Relaxed structures: P-3m1 MgCl2(0001) on R-3m RbLaO2(0001)

2 cells of MgCl2(0001) on 2 of RbLaO2(0001), with [11-20] along [11-20]; the film is strained by +3.0% and +3.0% in the plane and −1.8% along its normal. The learned potential PET-MAD placed the film on the substrate, for up to three pairs of terminations. DFT then relaxed up to 6 Å on each side of the interface, with the rest of the substrate held and the rest of the film rigid, and the same atoms of each slab alone.

The interface (16 Cl, 6 La, 8 Mg, 12 O and 6 Rb atoms), relaxed in r2SCAN+rVV10:
48
Lattice="-1.8612 3.2237 0 -5.5835 -3.2237 0 0 0 56" pbc="T T F"
Rb -3.918 -0.114 7.2
O -1.978 -1.141 8.969
O -5.531 -1.044 9.161
La -1.863 1.077 10.094
La -3.742 -2.157 10.328
O -1.928 3.184 11.387
O -3.683 0.024 11.469
Rb -5.583 -1.075 13.441
Rb -1.861 -1.075 13.441
O -3.722 -2.149 15.494
O -1.861 1.075 15.494
La -3.722 0 16.686
La 0 0 16.686
O -5.583 -1.075 17.877
O -1.861 -1.075 17.877
Rb -3.722 -2.149 19.931
Rb -1.861 1.075 19.931
O -3.787 -0.029 21.932
O -5.524 -3.181 22.021
La -1.861 -1.065 23.035
La -5.606 -1.079 23.29
O -1.942 1.037 24.23
O -3.61 -2.073 24.436
Rb -3.566 0.107 26.096
Cl -3.64 -2.031 29.009
Cl -1.786 1.192 29.011
Mg -5.511 -0.96 30.339
Mg -1.78 -0.953 30.351
Cl -5.503 -3.104 31.676
Cl -3.65 0.116 31.674
Cl -3.664 -2.027 34.74
Cl -1.803 1.196 34.74
Mg -5.526 -0.953 36.066
Mg -1.803 -0.953 36.066
Cl -5.525 -3.102 37.391
Cl -3.664 0.122 37.391
Cl -3.664 -2.027 40.48
Cl -1.803 1.196 40.48
Mg -5.526 -0.953 41.806
Mg -1.803 -0.953 41.806
Cl -5.525 -3.102 43.131
Cl -3.664 0.122 43.131
Cl -3.659 -2.022 46.214
Cl -1.798 1.202 46.214
Mg -5.52 -0.945 47.539
Mg -1.797 -0.945 47.539
Cl -5.522 -3.096 48.876
Cl -3.661 0.128 48.876

The strained slab of P-3m1 MgCl2(0001) alone (16 Cl and 8 Mg atoms), relaxed in r2SCAN+rVV10:
24
Lattice="-1.8612 3.2237 0 -5.5835 -3.2237 0 0 0 33.6" pbc="T T F"
Cl -3.684 -2.015 6.864
Cl -1.823 1.208 6.864
Mg -5.546 -0.938 8.199
Mg -1.824 -0.939 8.199
Cl -5.545 -3.091 9.525
Cl -3.684 0.133 9.525
Cl -3.676 -2.022 12.6
Cl -1.815 1.202 12.6
Mg -5.538 -0.947 13.927
Mg -1.815 -0.947 13.927
Cl -5.537 -3.096 15.251
Cl -3.676 0.127 15.251
Cl -3.676 -2.022 18.34
Cl -1.815 1.202 18.34
Mg -5.538 -0.947 19.667
Mg -1.815 -0.947 19.667
Cl -5.537 -3.096 20.991
Cl -3.676 0.127 20.991
Cl -3.671 -2.016 24.075
Cl -1.81 1.208 24.075
Mg -5.532 -0.94 25.4
Mg -1.809 -0.94 25.4
Cl -5.534 -3.091 26.736
Cl -3.673 0.133 26.736
